Relaxed surfaces of SrTh2FN3 (R-3m)

Miller indices refer to the conventional cell with roughly a = 3.9 Å, c = 55.4 Å. A slab's termination, or an adsorbate's site, needn't be the most stable one. Unless it was free, the lattice is the bulk crystal's, which may come from another functional.

A (0001) slab (2 F, 6 N, 2 Sr and 4 Th atoms), relaxed in r2SCAN+rVV10:
14
Lattice="3.8381 0 0 -1.9191 3.3239 0 0 0 32.6171" pbc="T T F"
F 0 0 7.811
Sr 0 2.216 8.752
N 1.919 1.108 10.491
Th 0 0 11.721
N 0 2.216 12.925
Th 1.919 1.108 14.785
N 0 0 15.373
N 1.919 1.108 17.244
Th 0 0 17.832
N 0 2.216 19.692
Th 1.919 1.108 20.896
N 0 0 22.126
Sr 0 2.216 23.865
F 1.919 1.108 24.806

A (0001) slab (4 F, 12 N, 4 Sr and 8 Th atoms), relaxed in r2SCAN+rVV10 with the first 16 atoms held:
28
Lattice="3.8381 0 0 -1.9191 3.3239 0 0 0 51.2497" pbc="T T F"
N 0 0 15.374
N 1.919 1.108 17.243
Th 0 0 17.832
N 0 2.216 19.692
Th 1.919 1.108 20.894
N 0 0 22.127
Sr 0 2.216 23.859
F 1.919 1.108 24.807
F 0 2.216 26.443
Sr 1.919 1.108 27.391
N 0 0 29.123
Th 0 2.216 30.356
N 1.919 1.108 31.558
Th 0 0 33.417
N 0 2.216 34.006
N 0 0 35.876
F 0 0 7.811
Sr 0 2.216 8.752
N 1.919 1.108 10.491
Th 0 0 11.721
N 0 2.216 12.925
Th 1.919 1.108 14.785
Th 0 2.216 36.465
N 1.919 1.108 38.325
Th 0 0 39.528
N 0 2.216 40.759
Sr 1.919 1.108 42.498
F 0 0 43.439
